Relaxed structures: Fm-3m TaN(100) on P63/mmc WS2(0001)

7 cells of TaN(100) on 8 of WS2(0001), with [011] along [11-20]; the film is strained by +2.1% and +1.0% in the plane and −0.4% along its normal. The learned potential PET-MAD placed the film on the substrate, for up to three pairs of terminations. DFT then relaxed up to 6 Å on each side of the interface, with the rest of the substrate held and the rest of the film rigid, and the same atoms of each slab alone.

The interface (42 N, 64 S, 42 Ta and 32 W atoms), relaxed in r2SCAN+rVV10:
180
Lattice="3.1674 0 0 0 21.9444 0 0 0 50.4" pbc="T T F"
S 1.585 0.913 7.34
S 0.001 3.656 7.34
S 1.585 6.399 7.34
S 0.001 9.143 7.34
S 1.585 11.886 7.34
S 0.001 14.629 7.34
S 1.585 17.372 7.34
S 0.001 20.115 7.34
W 3.167 1.827 8.902
W 1.583 4.57 8.902
W 3.167 7.314 8.902
W 1.583 10.056 8.902
W 3.167 12.8 8.902
W 1.583 15.543 8.902
W 3.167 18.286 8.902
W 1.583 21.029 8.902
S 1.584 0.914 10.464
S 0 3.657 10.464
S 1.584 6.4 10.464
S 0 9.143 10.464
S 1.584 11.886 10.464
S 0 14.63 10.464
S 1.584 17.373 10.464
S 0 20.116 10.464
S 0 1.829 13.517
S 1.584 4.572 13.517
S 0 7.315 13.517
S 1.584 10.058 13.517
S 0 12.801 13.517
S 1.584 15.544 13.517
S 0 18.287 13.517
S 1.584 21.03 13.517
W 1.584 0.914 15.079
W 0 3.657 15.079
W 1.584 6.4 15.079
W 0 9.143 15.079
W 1.584 11.887 15.079
W 0 14.63 15.079
W 1.584 17.373 15.079
W 0 20.116 15.079
S 0 1.829 16.641
S 1.584 4.572 16.641
S 0 7.315 16.641
S 1.584 10.058 16.641
S 0 12.801 16.641
S 1.584 15.544 16.641
S 0 18.287 16.641
S 1.584 21.03 16.641
S 1.584 0.914 19.727
S 0 3.657 19.727
S 1.584 6.4 19.727
S 0 9.143 19.727
S 1.584 11.887 19.727
S 0 14.63 19.727
S 1.584 17.373 19.727
S 0 20.116 19.727
W 0 1.829 21.289
W 1.584 4.572 21.289
W 0 7.315 21.289
W 1.584 10.058 21.289
W 0 12.801 21.289
W 1.584 15.544 21.289
W 0 18.287 21.289
W 1.584 21.03 21.289
S 1.584 0.914 22.85
S 0 3.657 22.85
S 1.584 6.4 22.85
S 0 9.143 22.85
S 1.584 11.887 22.85
S 0 14.63 22.85
S 1.584 17.373 22.85
S 0 20.116 22.85
S 1.587 15.558 25.709
S 3.159 12.721 25.828
S 3.149 18.37 25.852
S 1.599 9.977 26.081
S 1.589 21.064 26.077
S 1.631 4.575 26.248
S 3.133 7.306 26.247
S 3.106 1.825 26.259
W 0.005 14.636 27.271
W 1.565 17.34 27.335
W 1.579 11.921 27.468
W 0.014 20.059 27.588
W 0.014 9.223 27.729
W 1.51 0.806 27.775
W 0.054 3.666 27.815
W 1.55 6.409 27.82
S 1.598 15.506 28.834
S 3.143 12.944 28.954
S 3.134 18.105 28.973
S 1.633 10.284 29.242
S 3.056 1.747 29.338
S 1.624 20.814 29.264
S 1.685 4.585 29.38
S 3.081 7.434 29.357
N 0.892 15.555 31.706
N 0.88 3.091 31.796
N 0.912 6.089 31.828
N 0.677 12.463 31.806
N 0.718 18.67 31.821
N 0.678 9.224 31.87
N 0.628 21.93 31.863
Ta 2.46 1.61 32.012
Ta 2.484 4.581 32.042
Ta 2.542 7.585 32.007
Ta 2.016 10.839 31.996
Ta 2.482 14.044 32.018
Ta 2.524 17.073 32.016
Ta 2.006 20.337 31.984
Ta 0.59 2.939 33.998
Ta 0.564 6.163 34.008
Ta 0.679 9.274 34.018
Ta 0.664 12.296 33.987
Ta 0.582 15.535 33.951
Ta 0.67 18.7 33.997
Ta 0.677 21.686 33.998
N 2.21 13.915 34.135
N 2.207 1.341 34.179
N 2.185 4.56 34.192
N 2.193 7.733 34.203
N 2.277 10.787 34.212
N 2.205 17.117 34.157
N 2.28 20.173 34.212
N 0.747 3.002 36.2
N 0.749 6.148 36.204
N 0.751 9.289 36.214
N 0.751 12.434 36.186
N 0.75 15.55 36.166
N 0.757 18.668 36.196
N 0.754 21.809 36.201
Ta 2.351 1.441 36.437
Ta 2.352 4.579 36.424
Ta 2.356 7.716 36.444
Ta 2.348 14.002 36.433
Ta 2.357 17.11 36.436
Ta 2.359 10.869 36.46
Ta 2.367 20.244 36.46
Ta 0.342 2.926 38.417
Ta 0.342 6.061 38.417
Ta 0.342 9.196 38.417
Ta 0.342 12.331 38.417
Ta 0.342 15.466 38.417
Ta 0.342 18.601 38.417
Ta 0.342 21.735 38.417
N 1.913 1.361 38.575
N 1.913 4.496 38.575
N 1.913 7.631 38.575
N 1.913 10.766 38.575
N 1.913 13.901 38.575
N 1.913 17.036 38.575
N 1.913 20.171 38.575
N 0.47 2.936 40.595
N 0.47 6.071 40.595
N 0.47 9.206 40.595
N 0.47 12.341 40.595
N 0.47 15.476 40.595
N 0.47 18.611 40.595
N 0.47 21.746 40.595
Ta 2.049 1.363 40.818
Ta 2.049 4.498 40.818
Ta 2.049 7.633 40.818
Ta 2.049 10.768 40.818
Ta 2.049 13.902 40.818
Ta 2.049 17.037 40.818
Ta 2.049 20.172 40.818
Ta 0.334 2.905 42.737
Ta 0.334 6.04 42.737
Ta 0.334 9.175 42.737
Ta 0.334 12.31 42.737
Ta 0.334 15.445 42.737
Ta 0.334 18.58 42.737
Ta 0.334 21.715 42.737
N 1.922 1.343 43.081
N 1.922 4.478 43.081
N 1.922 7.613 43.081
N 1.922 10.748 43.081
N 1.922 13.882 43.081
N 1.922 17.017 43.081
N 1.922 20.152 43.081

The strained slab of Fm-3m TaN(100) alone (42 N and 42 Ta atoms), relaxed in r2SCAN+rVV10:
84
Lattice="3.1674 0 0 0 21.9444 0 0 0 25.6" pbc="T T F"
N 0.854 3.001 7.149
N 0.853 6.152 7.149
N 0.846 9.308 7.138
N 0.911 12.442 7.129
N 0.954 15.546 7.116
N 0.911 18.652 7.131
N 0.851 21.788 7.141
Ta 2.431 1.402 7.508
Ta 2.48 4.578 7.507
Ta 2.424 7.755 7.506
Ta 2.464 10.896 7.505
Ta 2.562 14.004 7.502
Ta 2.563 17.088 7.502
Ta 2.465 20.2 7.506
Ta 0.675 3.01 9.431
Ta 0.679 6.118 9.43
Ta 0.703 9.225 9.434
Ta 0.689 12.366 9.426
Ta 0.689 15.542 9.42
Ta 0.687 18.716 9.428
Ta 0.697 21.851 9.435
N 2.257 1.462 9.631
N 2.249 4.563 9.63
N 2.263 7.666 9.63
N 2.269 10.793 9.619
N 2.265 13.954 9.609
N 2.264 17.128 9.61
N 2.264 20.285 9.621
N 0.82 3.007 11.618
N 0.82 6.139 11.618
N 0.822 9.277 11.619
N 0.823 12.413 11.615
N 0.822 15.545 11.611
N 0.823 18.677 11.616
N 0.823 21.814 11.619
Ta 2.425 1.435 11.862
Ta 2.426 4.574 11.862
Ta 2.425 7.712 11.862
Ta 2.427 10.849 11.859
Ta 2.429 13.981 11.857
Ta 2.429 17.109 11.857
Ta 2.428 20.242 11.859
Ta 0.406 2.991 13.836
Ta 0.406 6.126 13.836
Ta 0.406 9.261 13.836
Ta 0.406 12.396 13.836
Ta 0.406 15.53 13.836
Ta 0.406 18.665 13.836
Ta 0.406 21.8 13.836
N 1.976 1.426 13.995
N 1.976 4.561 13.995
N 1.976 7.696 13.995
N 1.976 10.831 13.995
N 1.976 13.966 13.995
N 1.976 17.101 13.995
N 1.976 20.235 13.995
N 0.533 3.001 16.015
N 0.533 6.136 16.015
N 0.533 9.271 16.015
N 0.533 12.406 16.015
N 0.533 15.54 16.015
N 0.533 18.675 16.015
N 0.533 21.81 16.015
Ta 2.112 1.428 16.238
Ta 2.112 4.562 16.238
Ta 2.112 7.697 16.238
Ta 2.112 10.832 16.238
Ta 2.112 13.967 16.238
Ta 2.112 17.102 16.238
Ta 2.112 20.237 16.238
Ta 0.397 2.97 18.156
Ta 0.397 6.105 18.156
Ta 0.397 9.24 18.156
Ta 0.397 12.375 18.156
Ta 0.397 15.51 18.156
Ta 0.397 18.645 18.156
Ta 0.397 21.78 18.156
N 1.985 1.407 18.501
N 1.985 4.542 18.501
N 1.985 7.677 18.501
N 1.985 10.812 18.501
N 1.985 13.947 18.501
N 1.985 17.082 18.501
N 1.985 20.217 18.501
